Relaxed structures from a DFT study of F on O's site in amorphous In-Ga-Zn oxide (In:Ga:Zn = 10:1:1)

They can include metastable forms and reference structures, such as a clean host or a free molecule. Learned potentials proposed many of the starting structures, and made any amorphous part.

A periodic cell (FGa6In60O104Zn6, charge +1), relaxed in r2SCAN:
177
Lattice="13.3499 0 0 0 13.3499 0 0 0 13.3499" pbc="T T T"
O 3.615 3.512 0.129
O 7.335 3.616 0.09
O 11.004 8.415 0.075
In 10.364 12.827 0.299
O 9.424 5.81 0.441
O 11.582 11.047 0.375
Zn 0.6 0.508 0.596
In 7.589 1.47 0.606
O 0.377 4.074 0.696
O 6.204 9.747 0.738
In 4.017 1.466 0.915
In 12.185 2.674 1.032
In 2.235 5.018 0.962
O 0.734 9.154 0.982
O 3.978 12.586 1.073
O 1.404 12.192 1.19
O 5.691 5.434 1.442
In 12.741 7.463 1.383
Zn 13.306 10.956 1.433
O 4.16 7.934 1.71
In 10.379 9.515 1.735
O 8.659 10.478 1.737
In 5.675 11.624 1.735
O 7.174 13.117 1.842
O 5.423 2.397 2.224
Ga 9.609 6.138 2.206
O 1.206 6.697 2.215
In 2.315 8.605 2.228
O 13.216 1.317 2.311
O 10.161 13.178 2.306
In 6.918 4.12 2.362
O 10.979 3.368 2.533
In 7.257 8.986 2.502
O 7.982 2.289 2.61
O 11.438 6.211 2.614
O 9.101 7.873 2.611
O 2.847 1.517 2.691
O 3.181 4.93 2.876
O 11.956 8.905 2.952
In 2.802 12.526 2.982
In 4.776 6.415 3.061
In 8.608 12.023 3.15
O 12.733 11.769 3.151
O 8.602 5.102 3.37
O 2.88 10.339 3.364
In 11.828 0.25 3.514
In 6.402 0.988 3.528
O 6.652 10.729 3.482
O 4.894 12.746 3.58
In 4.043 3.138 3.675
O 0.674 3.908 3.712
O 6.424 7.496 3.691
In 9.551 2.723 3.879
In 12.12 4.57 3.858
In 1.222 1.918 3.976
O 5.617 4.608 4.124
In 1.667 5.797 4.134
O 3.055 7.647 4.163
Zn 11.561 7.398 4.286
In 11.881 10.486 4.47
O 9.856 10.895 4.492
O 10.377 1.013 4.832
In 8.047 6.77 4.819
Ga 3.471 9.3 4.777
O 7.647 13.064 4.771
O 2.138 13.291 4.871
O 13.015 6.211 4.976
O 5.36 1.966 5.075
O 13.021 1.145 5.195
In 5.904 11.765 5.207
O 2.768 2.639 5.35
O 10.935 3.731 5.379
O 8.181 2.81 5.516
O 10.063 6.608 5.556
O 7.961 8.691 5.689
O 11.848 8.749 5.772
In 6.309 3.662 5.882
O 4.712 10.028 5.88
Zn 3.839 0.983 5.961
O 2.153 5.466 6.107
F 2.172 9.808 6.145
O 13.038 11.201 6.055
In 8.981 0.536 6.287
O 7.406 5.461 6.431
In 9.052 10.426 6.354
In 0.695 12.958 6.352
O 4.619 12.695 6.58
In 11.874 2.176 6.686
In 9.318 4.188 6.651
Ga 10.677 7.72 6.882
In 6.334 8.915 6.931
In 0.172 9.384 6.886
In 0.262 5.769 6.984
O 7.041 10.947 6.969
In 2.914 3.8 7.09
O 4.736 7.581 7.102
O 9.964 12.117 7.275
O 9.94 2.147 7.55
O 13.129 3.741 7.472
O 4.984 4.247 7.45
In 3.616 11.12 7.477
O 7.538 0.465 7.722
O 1.059 7.668 7.671
O 12.719 0.49 7.837
O 9.91 9.101 7.782
O 3.767 1.892 7.936
In 5.903 6.074 7.994
O 11.886 6.829 7.994
O 1.917 12.315 8.057
O 9.438 5.04 8.467
In 3.013 7.756 8.48
O 7.2 8.126 8.73
In 6.724 12.212 8.693
O 7.216 3.085 8.806
O 2.145 4.773 8.78
O 12.955 9.923 8.768
In 11.286 12.045 8.867
O 2.935 9.811 9.041
In 3.208 0.248 9.227
In 8.588 1.516 9.219
In 5.197 2.907 9.229
O 4.711 11.91 9.196
In 0.49 3.667 9.473
Ga 13.347 0.766 9.599
In 10.837 5.891 9.645
In 9.002 9.236 9.638
O 4.393 6.745 9.651
In 13.081 7.926 9.692
Ga 8.231 4.42 9.758
O 6.768 5.489 9.808
O 1.646 1.573 9.857
In 1.074 10.96 9.906
O 7.75 10.907 10.002
O 10.17 0.27 10.068
O 12.412 2.25 10.148
O 12.703 5.374 10.23
O 12.922 12.438 10.181
O 1.67 7.362 10.325
O 7.243 0.247 10.415
O 10.472 10.72 10.371
O 10.974 7.874 10.537
O 4.463 1.242 10.59
In 6.417 7.418 10.584
O 9.136 3 10.72
In 2.938 5.599 10.713
Zn 8.952 12.3 10.834
O 4.381 3.95 10.913
In 4.142 10.581 10.877
O 2.533 11.998 11.036
O 9.3 5.572 11.102
O 5.62 9.194 11.337
O 0.178 9.502 11.308
O 1.474 4.073 11.364
Ga 5.772 0.224 11.518
In 10.905 1.764 11.473
O 8.262 8.552 11.544
In 2.84 2.491 11.623
In 11.589 9.908 11.925
O 5.516 11.835 12.039
In 7.188 10.442 12.222
In 13.042 4.889 12.254
In 9.679 7.258 12.305
O 5.824 6.583 12.367
In 1.527 8.163 12.361
O 3.158 9.46 12.499
O 11.306 3.625 12.641
In 9.216 4.04 12.655
O 8.782 11.807 12.654
O 2.842 6.385 12.78
O 13.22 6.856 12.812
In 5.401 4.607 12.881
O 2.296 1.005 12.986
O 5.76 1.276 13.005
Zn 2.653 12.271 12.976
O 12.12 0.839 13.13
O 9.458 1.393 13.073
In 4.763 8.209 13.137

A periodic cell (FGa6In60O104Zn6, charge +1), relaxed in HSE06:
177
Lattice="13.3499 0 0 0 13.3499 0 0 0 13.3499" pbc="T T T"
O 11 8.44 0.048
O 3.626 3.508 0.129
O 7.354 3.628 0.083
In 10.35 12.811 0.31
O 9.449 5.851 0.407
O 11.591 11.059 0.37
Zn 0.601 0.523 0.623
In 7.599 1.505 0.631
O 0.36 4.053 0.701
O 6.207 9.785 0.734
In 4.028 1.476 0.937
In 12.156 2.665 1.049
In 2.218 4.989 0.957
O 0.74 9.133 0.995
O 3.988 12.59 1.088
O 1.407 12.198 1.194
O 5.715 5.429 1.428
In 12.745 7.457 1.388
Zn 13.317 10.952 1.444
O 4.105 7.892 1.641
In 10.392 9.529 1.704
In 5.699 11.671 1.746
O 8.7 10.518 1.79
O 7.195 13.151 1.866
O 5.436 2.407 2.242
Ga 9.603 6.182 2.177
O 1.187 6.688 2.243
In 2.307 8.586 2.242
O 13.211 1.328 2.329
O 10.174 13.181 2.301
In 6.924 4.137 2.384
In 7.272 9.047 2.473
O 7.99 2.328 2.646
O 10.966 3.344 2.565
O 11.428 6.206 2.626
O 9.098 7.913 2.595
O 2.865 1.548 2.703
O 3.181 4.922 2.855
O 11.942 8.907 2.945
In 4.766 6.422 3.008
In 2.815 12.512 2.982
O 12.671 11.751 3.144
In 8.635 12.063 3.184
O 8.559 5.211 3.351
O 2.9 10.316 3.354
In 11.836 0.252 3.514
In 6.41 1.002 3.541
O 6.655 10.765 3.471
O 6.377 7.568 3.606
O 4.904 12.772 3.589
In 4.051 3.142 3.684
O 0.697 3.874 3.737
In 12.147 4.529 3.841
In 9.564 2.68 3.939
In 1.234 1.877 4.006
O 5.601 4.644 4.108
In 1.677 5.768 4.128
O 3.078 7.638 4.146
Zn 11.622 7.384 4.274
In 11.858 10.478 4.479
O 9.853 10.925 4.549
In 7.968 6.859 4.744
O 10.33 0.948 4.798
Ga 3.488 9.29 4.773
O 7.651 13.082 4.791
O 2.008 13.248 4.777
O 13.016 6.17 4.979
O 5.438 2.032 5.086
O 12.983 1.157 5.219
In 5.915 11.771 5.202
O 2.816 2.593 5.375
O 10.978 3.727 5.386
O 8.264 3.071 5.547
O 9.992 6.574 5.625
O 7.911 8.719 5.669
O 11.835 8.713 5.766
In 6.351 3.753 5.867
O 4.712 10.044 5.878
O 13.064 11.145 6.03
Zn 3.984 1.063 6.056
O 2.15 5.411 6.088
F 2.184 9.783 6.135
In 9.059 0.41 6.341
In 0.665 12.935 6.34
In 9.372 4.594 6.444
O 7.329 5.626 6.402
In 9.034 10.39 6.369
O 4.611 12.693 6.545
In 11.86 2.186 6.736
Ga 10.7 7.712 6.905
In 0.188 9.342 6.87
In 0.281 5.734 6.981
In 6.317 8.935 6.952
O 7.039 10.954 6.972
In 2.933 3.786 7.094
O 4.707 7.629 7.129
O 9.982 12.031 7.313
O 4.997 4.237 7.441
O 13.111 3.741 7.507
In 3.611 11.137 7.463
O 9.992 1.9 7.564
O 1.085 7.627 7.62
O 7.557 0.438 7.724
O 12.751 0.476 7.846
O 9.866 9.051 7.782
O 3.79 1.888 7.978
In 5.821 6.091 7.986
O 11.898 6.794 7.989
O 1.934 12.326 8.032
O 9.509 4.905 8.426
In 2.99 7.781 8.501
In 6.717 12.222 8.697
O 2.144 4.705 8.787
O 7.169 8.226 8.756
O 13.033 9.844 8.764
O 7.183 3.058 8.879
In 11.231 12.096 8.94
O 2.946 9.825 9.038
In 8.608 1.528 9.188
O 4.706 11.918 9.176
In 3.202 0.234 9.251
In 5.186 2.902 9.256
In 0.479 3.63 9.492
Ga 0.012 0.734 9.604
In 10.844 5.837 9.622
O 4.355 6.725 9.639
In 8.967 9.278 9.631
Ga 8.235 4.409 9.703
O 6.822 5.554 9.72
In 13.058 7.916 9.708
O 1.652 1.543 9.876
In 1.078 10.928 9.913
O 7.749 10.947 10.012
O 10.152 0.26 10.122
O 12.423 2.201 10.181
O 12.928 12.4 10.169
O 12.674 5.293 10.255
O 1.632 7.337 10.308
O 7.23 0.274 10.418
O 10.493 10.668 10.357
O 11.013 7.801 10.518
O 4.447 1.239 10.615
In 6.423 7.424 10.573
O 9.157 3.006 10.709
In 2.914 5.574 10.702
O 4.383 3.953 10.921
In 4.146 10.584 10.864
Zn 8.863 12.378 10.891
O 2.531 11.98 11.033
O 9.287 5.581 11.059
O 5.629 9.202 11.334
O 0.175 9.494 11.326
O 1.467 4.043 11.369
Ga 5.77 0.24 11.532
In 10.893 1.771 11.495
O 8.269 8.541 11.519
In 2.843 2.487 11.637
In 11.603 9.939 11.931
O 5.515 11.839 12.012
In 7.18 10.442 12.207
In 13.036 4.867 12.267
O 5.769 6.583 12.33
In 9.717 7.271 12.25
In 1.514 8.127 12.356
O 3.152 9.407 12.431
In 9.201 4.089 12.614
O 11.274 3.622 12.67
O 8.805 11.73 12.662
O 2.77 6.33 12.758
O 13.203 6.831 12.833
In 5.394 4.614 12.888
O 2.311 1.015 13.006
O 5.774 1.259 13.039
O 9.423 1.313 13.043
Zn 2.654 12.302 12.979
In 4.77 8.236 13.116
O 12.105 0.855 13.156

A periodic cell (FGa6In60O104Zn6, charge -1), relaxed in r2SCAN:
177
Lattice="13.3499 0 0 0 13.3499 0 0 0 13.3499" pbc="T T T"
O 11.032 8.43 0.016
O 3.617 3.566 0.114
O 7.339 3.588 0.102
In 10.378 12.86 0.284
O 9.419 5.788 0.415
O 11.607 11.075 0.387
Zn 0.57 0.564 0.547
In 7.573 1.355 0.61
O 0.389 4.195 0.725
O 6.152 9.722 0.744
In 4.013 1.531 0.885
In 12.222 2.75 1.024
In 2.29 5.103 0.987
O 3.996 12.742 1.02
O 0.873 9.182 1.11
O 1.374 12.273 1.118
O 5.706 5.408 1.444
Zn 0.024 10.954 1.431
In 12.871 7.516 1.461
O 4.161 7.805 1.72
In 10.381 9.517 1.661
O 8.645 10.463 1.689
O 7.04 13.014 1.837
In 5.36 11.432 1.915
O 5.416 2.378 2.233
Ga 9.628 6.12 2.178
O 13.189 1.354 2.306
In 6.929 4.052 2.321
O 1.328 6.787 2.31
O 10.152 13.113 2.296
In 7.285 8.951 2.424
O 10.961 3.407 2.498
O 11.469 6.226 2.537
O 9.136 7.874 2.453
In 2.527 8.744 2.497
O 7.971 2.198 2.594
O 2.815 1.554 2.685
O 3.374 10.586 2.813
O 3.191 4.895 2.915
O 11.945 8.936 2.913
In 2.754 12.605 2.934
In 4.83 6.375 3.107
In 8.519 12.001 3.107
O 12.819 11.787 3.16
O 8.612 5.032 3.293
In 11.822 0.238 3.499
In 6.361 0.906 3.523
O 6.638 10.621 3.531
O 6.538 7.459 3.637
O 4.85 12.745 3.645
In 4.053 3.114 3.689
In 9.551 2.691 3.83
O 0.636 3.934 3.755
In 12.081 4.614 3.842
In 1.195 1.946 3.99
O 5.678 4.566 4.133
In 1.683 5.792 4.184
Zn 11.489 7.434 4.236
O 3.23 7.51 4.338
In 11.849 10.511 4.41
O 9.829 10.952 4.462
O 10.353 0.982 4.785
In 7.982 6.614 4.829
O 7.588 12.995 4.773
O 12.982 6.288 4.889
O 2.097 13.323 4.863
O 5.326 1.917 5.075
O 13 1.145 5.2
In 5.787 11.592 5.208
O 10.043 6.494 5.333
O 2.749 2.679 5.351
O 10.962 3.681 5.363
O 8.194 2.696 5.485
O 11.659 8.802 5.721
In 6.331 3.564 5.883
O 8.418 8.485 5.91
Zn 3.819 0.921 5.963
Ga 3.82 8.011 6.038
O 12.771 11.308 6.107
In 8.915 0.561 6.235
O 1.954 5.523 6.228
O 4.723 9.747 6.215
F 1.864 9.986 6.306
In 0.667 12.925 6.348
O 5.518 7.189 6.374
In 9.201 10.577 6.397
O 7.535 5.273 6.45
O 4.524 12.561 6.535
In 9.358 4.104 6.647
In 11.885 2.16 6.711
Ga 10.271 7.796 6.693
In 13.288 5.857 6.923
In 6.621 8.89 6.95
O 7.15 10.938 6.898
In 13.234 9.472 6.983
In 2.859 3.826 7.08
O 4.967 4.191 7.41
O 9.979 12.261 7.353
O 9.932 2.104 7.535
O 13.058 3.808 7.507
In 3.487 10.999 7.46
O 7.481 0.469 7.699
O 11.455 6.738 7.741
O 12.762 0.539 7.867
O 3.749 1.829 7.89
O 0.598 7.701 7.892
O 10.025 9.268 7.856
In 5.95 5.966 7.982
O 1.874 12.341 8.07
O 9.451 4.831 8.518
In 2.766 7.822 8.46
In 6.691 12.189 8.657
O 7.171 3.053 8.845
O 7.315 8.129 8.766
O 12.799 10.19 8.844
O 2.284 4.666 8.873
In 11.364 12.017 8.898
O 4.684 11.865 9.146
In 3.191 0.22 9.225
In 8.576 1.487 9.199
In 5.145 2.853 9.197
O 2.781 9.866 9.193
O 4.453 6.827 9.426
In 0.489 3.782 9.476
Ga 0.013 0.851 9.624
In 10.764 5.955 9.551
In 9.054 9.292 9.682
Ga 8.215 4.366 9.8
O 6.804 5.507 9.814
O 1.669 1.637 9.859
In 13.068 7.897 9.856
In 1.053 11.051 9.94
O 7.743 10.928 9.994
O 10.174 0.302 10.087
O 12.422 2.349 10.153
O 12.691 5.565 10.195
O 12.931 12.56 10.29
O 7.221 0.244 10.384
O 1.747 7.37 10.361
O 10.961 7.917 10.515
O 10.454 10.801 10.47
O 4.441 1.25 10.571
In 6.416 7.452 10.559
In 3.053 5.659 10.686
O 9.092 2.957 10.767
Zn 8.936 12.327 10.829
O 4.411 3.97 10.9
In 4.123 10.592 10.867
O 2.55 12.081 11.045
O 9.326 5.568 11.095
O 5.622 9.206 11.341
O 0.2 9.498 11.324
O 1.456 4.175 11.373
Ga 5.76 0.246 11.501
In 10.911 1.791 11.46
In 2.808 2.561 11.589
O 8.27 8.588 11.578
In 11.611 9.941 11.941
O 5.496 11.854 11.991
In 13.049 4.981 12.253
O 5.782 6.569 12.31
In 9.673 7.255 12.305
In 7.154 10.492 12.263
In 1.596 8.22 12.444
O 3.203 9.505 12.52
O 11.347 3.674 12.621
In 9.225 4.005 12.674
O 8.714 11.926 12.676
O 2.896 6.429 12.768
O 5.769 1.351 12.947
In 5.44 4.59 12.877
O 13.283 6.934 12.852
O 2.256 1.113 12.97
Zn 2.678 12.376 12.962
O 12.107 0.894 13.118
O 9.471 1.456 13.119
In 4.758 8.191 13.158

A periodic cell (FGa6In60O104Zn6, charge -1), relaxed in HSE06:
177
Lattice="13.3499 0 0 0 13.3499 0 0 0 13.3499" pbc="T T T"
O 3.628 3.556 0.106
O 7.364 3.614 0.098
In 10.35 12.833 0.32
O 9.459 5.829 0.404
O 11.627 11.101 0.387
Zn 0.571 0.58 0.575
In 7.561 1.417 0.637
O 0.398 4.157 0.723
O 6.176 9.729 0.758
In 4.028 1.536 0.891
In 2.284 5.084 0.979
O 4.015 12.753 1.024
In 12.21 2.75 1.057
O 0.877 9.179 1.148
O 1.38 12.29 1.148
O 5.691 5.382 1.434
In 12.893 7.517 1.508
Zn 0.033 10.961 1.46
In 10.387 9.529 1.638
O 4.104 7.768 1.673
O 8.677 10.498 1.773
In 5.38 11.458 1.919
O 7.068 13.055 1.851
O 5.434 2.382 2.23
Ga 9.624 6.161 2.175
O 13.19 1.364 2.328
In 6.944 4.097 2.344
O 1.323 6.773 2.327
O 10.154 13.158 2.317
O 9.149 7.913 2.412
In 2.538 8.757 2.497
In 7.312 8.994 2.486
O 7.977 2.254 2.613
O 10.974 3.383 2.555
O 11.467 6.232 2.569
O 2.824 1.572 2.681
O 3.386 10.598 2.784
O 3.183 4.887 2.897
O 11.931 8.956 2.92
In 2.776 12.612 2.936
In 4.815 6.381 3.073
In 8.54 12.043 3.136
O 12.778 11.795 3.176
O 8.614 5.099 3.309
In 11.825 0.255 3.515
In 6.368 0.924 3.528
O 6.551 7.406 3.539
O 6.611 10.666 3.524
O 4.857 12.772 3.649
In 4.057 3.117 3.67
O 0.62 3.929 3.776
In 9.547 2.689 3.872
In 12.072 4.612 3.877
In 1.206 1.953 3.991
O 5.654 4.576 4.112
In 1.681 5.776 4.166
Zn 11.513 7.455 4.239
O 3.22 7.523 4.316
In 11.849 10.526 4.447
O 9.858 11.001 4.492
O 10.358 0.992 4.819
O 7.595 13.017 4.783
O 2.075 13.339 4.832
O 12.979 6.257 4.928
In 7.967 6.708 4.868
O 5.34 1.949 5.062
O 13.003 1.174 5.205
In 5.785 11.615 5.212
O 2.769 2.681 5.352
O 10.915 3.72 5.396
O 10.026 6.681 5.385
O 8.172 2.696 5.505
O 8.111 8.697 5.641
In 6.323 3.611 5.848
O 11.798 8.807 5.757
Zn 3.842 0.947 5.955
Ga 3.783 8.012 6.03
O 12.834 11.32 6.107
O 2.016 5.492 6.187
O 4.687 9.771 6.199
F 1.946 10.047 6.204
In 8.942 0.507 6.267
In 9.104 10.492 6.338
In 0.679 12.958 6.342
O 7.543 5.294 6.432
O 5.473 7.179 6.36
O 4.515 12.583 6.523
In 11.884 2.176 6.709
In 9.306 4.04 6.698
Ga 10.556 7.744 6.783
In 0.061 5.816 6.941
In 6.526 8.924 6.929
In 0.05 9.508 6.938
O 7.098 10.981 6.928
In 2.897 3.817 7.085
O 9.97 12.147 7.326
O 4.998 4.196 7.418
O 9.941 2.08 7.55
O 13.072 3.784 7.515
In 3.508 11.028 7.465
O 7.537 0.452 7.744
O 11.618 6.67 7.833
O 0.664 7.708 7.838
O 9.872 9.117 7.773
O 12.755 0.542 7.851
O 3.765 1.852 7.912
In 5.943 5.998 7.972
O 1.889 12.357 8.058
O 9.448 4.859 8.52
In 2.785 7.844 8.475
O 7.2 8.139 8.733
In 6.699 12.189 8.679
O 2.228 4.65 8.847
O 12.857 10.098 8.815
O 7.178 3.038 8.913
In 11.338 12.009 8.868
In 3.199 0.23 9.219
In 8.585 1.48 9.246
In 5.152 2.867 9.213
O 2.788 9.888 9.187
O 4.686 11.884 9.152
O 4.412 6.799 9.444
In 0.468 3.729 9.496
Ga 0.004 0.815 9.61
In 10.807 5.873 9.595
In 9 9.255 9.641
Ga 8.215 4.379 9.808
O 6.808 5.527 9.788
In 13.034 7.983 9.762
O 1.661 1.593 9.866
O 7.745 10.907 9.984
In 1.059 11.026 9.954
O 10.176 0.277 10.101
O 12.418 2.289 10.184
O 12.916 12.505 10.227
O 12.68 5.441 10.255
O 1.675 7.368 10.335
O 7.24 0.218 10.416
O 10.47 10.725 10.37
O 10.97 7.85 10.455
O 4.45 1.243 10.571
In 6.364 7.444 10.552
In 2.993 5.636 10.666
O 9.127 2.97 10.777
Zn 8.947 12.289 10.832
O 4.389 3.967 10.889
In 4.117 10.601 10.876
O 9.312 5.565 11.097
O 2.539 12.057 11.063
O 5.616 9.214 11.345
O 0.169 9.509 11.332
O 1.453 4.126 11.369
Ga 5.765 0.244 11.511
In 10.903 1.772 11.499
O 8.243 8.534 11.511
In 2.816 2.546 11.592
In 11.592 10.007 11.933
O 5.51 11.846 11.985
In 7.153 10.467 12.246
In 13.063 4.965 12.281
O 5.719 6.577 12.303
In 9.684 7.273 12.267
In 1.554 8.18 12.418
O 3.18 9.44 12.472
O 8.832 11.722 12.643
O 11.322 3.655 12.666
In 9.231 4.059 12.666
O 2.803 6.371 12.732
In 5.422 4.599 12.878
O 13.245 6.916 12.912
O 2.269 1.116 12.98
O 5.779 1.349 12.953
Zn 2.669 12.399 12.98
O 9.416 1.326 13.073
O 12.09 0.905 13.157
In 4.769 8.23 13.165
O 10.979 8.504 13.297
